Relaxed surfaces of LuN6Sc2Zr2Cs (P-3m1)

Miller indices refer to the conventional cell with roughly a = 6.5 Å, c = 21.4 Å. A slab's termination, or an adsorbate's site, needn't be the most stable one. Unless it was free, the lattice is the bulk crystal's, which may come from another functional.

A (0001) slab (4 Cs, 4 Lu, 24 N, 8 Sc and 8 Zr atoms), relaxed in r2SCAN:
48
Lattice="6.5332 0 0 -3.2666 5.6579 0 0 0 33.6625" pbc="T T F"
Cs 0 0 8.245
Cs 0 3.772 8.218
N 0 1.894 10.472
N 3.267 1.886 10.497
N -1.626 4.711 10.472
N 1.626 4.711 10.472
Zr 1.645 0.95 11.418
Zr 4.888 0.95 11.418
Zr 3.267 3.759 11.418
Zr 0 3.772 11.519
N 0 0 12.904
N -1.627 2.832 12.896
N 1.627 2.832 12.896
N 0 5.651 12.896
Sc 0 1.875 14.16
Sc 3.267 1.886 14.156
Sc -1.643 4.721 14.16
Sc 1.643 4.721 14.16
N 1.633 0.943 15.454
N 4.9 0.943 15.454
N 0 3.772 15.462
N 3.267 3.772 15.454
Lu 0 0 16.831
Lu 3.267 0 16.831
Lu -1.633 2.829 16.831
Lu 1.633 2.829 16.831
N 0 1.886 18.208
N 3.267 1.886 18.201
N -1.633 4.715 18.208
N 1.633 4.715 18.208
Sc 1.624 0.937 19.502
Sc 4.91 0.937 19.502
Sc 0 3.772 19.507
Sc 3.267 3.783 19.502
N 0 0 20.758
N 3.267 0.007 20.766
N 1.639 2.826 20.766
N 4.894 2.826 20.766
Zr 3.267 1.886 22.144
Zr 0 1.899 22.245
Zr -1.622 4.708 22.245
Zr 1.622 4.708 22.245
N 1.64 0.947 23.19
N 4.893 0.947 23.19
N 0 3.772 23.166
N 3.267 3.764 23.19
Cs 0 0 25.418
Cs 3.267 1.886 25.444
